Relaxed structures from a DFT study of SiH3 adsorbed on Mo(321)

They can include metastable forms and reference structures, such as a clean host or a free molecule. Learned potentials proposed many of the starting structures, and made any amorphous part.

A slab (H3Mo66Si), relaxed in rev-vdW-DF2 with the first 30 atoms held:
70
Lattice="9.9571 0 0 -1.9914 11.1768 0 0 0 22.5" pbc="T T F"
Mo 0 0 6
Mo 7.966 1.863 6
Mo 5.974 3.726 6
Mo 3.983 5.588 6
Mo 1.991 7.451 6
Mo 0 9.314 6
Mo 2.987 0.532 6.841
Mo 0.996 2.395 6.841
Mo 8.961 4.258 6.841
Mo 6.97 6.121 6.841
Mo 4.978 7.983 6.841
Mo 2.987 9.846 6.841
Mo 5.974 1.065 7.683
Mo 3.983 2.927 7.683
Mo 1.991 4.79 7.683
Mo 0 6.653 7.683
Mo 7.966 8.516 7.683
Mo 5.974 10.379 7.683
Mo 8.961 1.597 8.525
Mo 6.97 3.46 8.525
Mo 4.978 5.322 8.525
Mo 2.987 7.185 8.525
Mo 0.996 9.048 8.525
Mo -0.996 10.911 8.525
Mo 3.983 0.266 9.366
Mo 1.991 2.129 9.366
Mo 0 3.992 9.366
Mo 7.966 5.854 9.366
Mo 5.974 7.717 9.366
Mo 3.983 9.58 9.366
Mo 6.982 0.791 10.195
Mo 4.998 2.651 10.219
Mo 3.008 4.517 10.216
Mo 1.017 6.377 10.219
Mo -0.975 8.242 10.219
Mo 6.992 10.103 10.217
Mo 0.034 1.301 11.042
Mo 8.011 3.17 11.074
Mo 6.015 5.033 11.071
Mo 4.025 6.895 11.072
Mo 2.028 8.757 11.07
Mo 0.043 10.627 11.078
Mo 3.031 1.847 11.903
Mo 1.03 3.683 11.922
Mo -0.959 5.567 11.908
Mo 7.005 7.417 11.917
Mo 5.009 9.295 11.877
Mo 3.021 11.158 11.913
Mo 7.965 0.531 12.729
Mo 8.004 9.807 12.748
Mo 5.984 2.397 12.762
Mo 3.999 4.256 12.776
Mo 2.015 6.106 12.77
Mo 0.038 7.965 12.785
Mo 8.926 2.963 13.503
Mo 6.937 4.804 13.487
Mo 4.948 6.67 13.491
Mo 3.004 8.541 13.485
Mo 0.997 10.385 13.489
Mo 0.962 1.027 13.57
Mo 3.966 1.584 14.222
Mo 1.971 3.454 14.227
Mo -0.026 5.3 14.228
Mo 7.946 7.15 14.248
Mo 3.958 10.925 14.231
Mo 6.056 9.05 14.273
Si 8.891 0.264 15.071
H 0.601 0.498 15.314
H 6.873 9.883 15.741
H 8.519 0.925 16.372

A slab (H3Mo66Si), relaxed in rev-vdW-DF2 with the first 30 atoms held:
70
Lattice="9.9571 0 0 -1.9914 11.1768 0 0 0 22.5" pbc="T T F"
Mo 0 0 6
Mo 7.966 1.863 6
Mo 5.974 3.726 6
Mo 3.983 5.588 6
Mo 1.991 7.451 6
Mo 0 9.314 6
Mo 2.987 0.532 6.841
Mo 0.996 2.395 6.841
Mo 8.961 4.258 6.841
Mo 6.97 6.121 6.841
Mo 4.978 7.983 6.841
Mo 2.987 9.846 6.841
Mo 5.974 1.065 7.683
Mo 3.983 2.927 7.683
Mo 1.991 4.79 7.683
Mo 0 6.653 7.683
Mo 7.966 8.516 7.683
Mo 5.974 10.379 7.683
Mo 8.961 1.597 8.525
Mo 6.97 3.46 8.525
Mo 4.978 5.322 8.525
Mo 2.987 7.185 8.525
Mo 0.996 9.048 8.525
Mo -0.996 10.911 8.525
Mo 3.983 0.266 9.366
Mo 1.991 2.129 9.366
Mo 0 3.992 9.366
Mo 7.966 5.854 9.366
Mo 5.974 7.717 9.366
Mo 3.983 9.58 9.366
Mo 6.983 0.784 10.195
Mo 5.002 2.655 10.222
Mo 3.008 4.516 10.218
Mo 1.014 6.382 10.216
Mo -0.973 8.24 10.219
Mo 6.989 10.103 10.21
Mo 0.043 1.317 11.076
Mo 8.007 3.162 11.057
Mo 6.015 5.036 11.071
Mo 4.02 6.896 11.074
Mo 2.032 8.761 11.077
Mo 0.039 10.619 11.066
Mo 3.013 1.841 11.907
Mo 1.043 3.711 11.91
Mo -0.959 5.555 11.918
Mo 7.011 7.426 11.906
Mo 5.01 9.283 11.917
Mo 3.02 11.155 11.892
Mo 7.99 0.514 12.723
Mo 5.968 2.389 12.713
Mo 3.997 4.249 12.778
Mo 2.017 6.12 12.774
Mo 0.026 7.972 12.777
Mo 8.002 9.819 12.773
Mo 0.998 1.073 13.491
Mo 6.927 4.819 13.481
Mo 4.957 6.671 13.49
Mo 2.953 8.547 13.502
Mo 0.997 10.391 13.499
Mo 8.909 2.927 13.576
Mo 3.956 1.586 14.223
Mo 1.98 3.443 14.229
Mo -0.021 5.322 14.226
Mo 7.939 7.171 14.236
Mo 5.972 9.011 14.23
Mo 4.023 10.943 14.287
Si 8.135 1.023 15.183
H 8.158 2.707 15.31
H 6.521 0.992 15.683
H 8.848 0.627 16.439

A slab (H3Mo66Si), relaxed in rev-vdW-DF2 with the first 30 atoms held:
70
Lattice="9.9571 0 0 -1.9914 11.1768 0 0 0 22.5" pbc="T T F"
Mo 0 0 6
Mo 7.966 1.863 6
Mo 5.974 3.726 6
Mo 3.983 5.588 6
Mo 1.991 7.451 6
Mo 0 9.314 6
Mo 2.987 0.532 6.841
Mo 0.996 2.395 6.841
Mo 8.961 4.258 6.841
Mo 6.97 6.121 6.841
Mo 4.978 7.983 6.841
Mo 2.987 9.846 6.841
Mo 5.974 1.065 7.683
Mo 3.983 2.927 7.683
Mo 1.991 4.79 7.683
Mo 0 6.653 7.683
Mo 7.966 8.516 7.683
Mo 5.974 10.379 7.683
Mo 8.961 1.597 8.525
Mo 6.97 3.46 8.525
Mo 4.978 5.322 8.525
Mo 2.987 7.185 8.525
Mo 0.996 9.048 8.525
Mo -0.996 10.911 8.525
Mo 3.983 0.266 9.366
Mo 1.991 2.129 9.366
Mo 0 3.992 9.366
Mo 7.966 5.854 9.366
Mo 5.974 7.717 9.366
Mo 3.983 9.58 9.366
Mo 6.985 0.789 10.192
Mo 5.001 2.655 10.216
Mo 3.008 4.517 10.217
Mo 1.015 6.384 10.217
Mo -0.978 8.245 10.225
Mo 6.988 10.099 10.212
Mo 0.049 1.297 11.069
Mo 8.008 3.17 11.065
Mo 6.015 5.034 11.063
Mo 4.024 6.894 11.072
Mo 2.029 8.758 11.074
Mo 0.037 10.615 11.069
Mo 3.02 1.844 11.907
Mo 1.031 3.705 11.908
Mo -0.962 5.563 11.903
Mo 7.006 7.428 11.92
Mo 4.997 9.293 11.896
Mo 3.007 11.169 11.867
Mo 7.967 0.522 12.721
Mo 5.974 2.381 12.753
Mo 3.997 4.252 12.773
Mo 2.009 6.108 12.768
Mo 0.03 7.962 12.781
Mo 8.001 9.819 12.805
Mo 0.968 1.061 13.495
Mo 8.919 2.938 13.488
Mo 6.936 4.804 13.479
Mo 4.95 6.642 13.49
Mo 2.999 8.555 13.488
Mo 1.004 10.398 13.487
Mo 3.962 1.578 14.242
Mo 1.973 3.427 14.219
Mo -0.032 5.29 14.218
Mo 7.951 7.139 14.258
Mo 6.027 8.985 14.274
Mo 3.945 10.952 14.297
Si 8.434 0.216 15.164
H 6.851 0.497 15.788
H 6.541 9.84 15.84
H 9.105 0.823 16.36
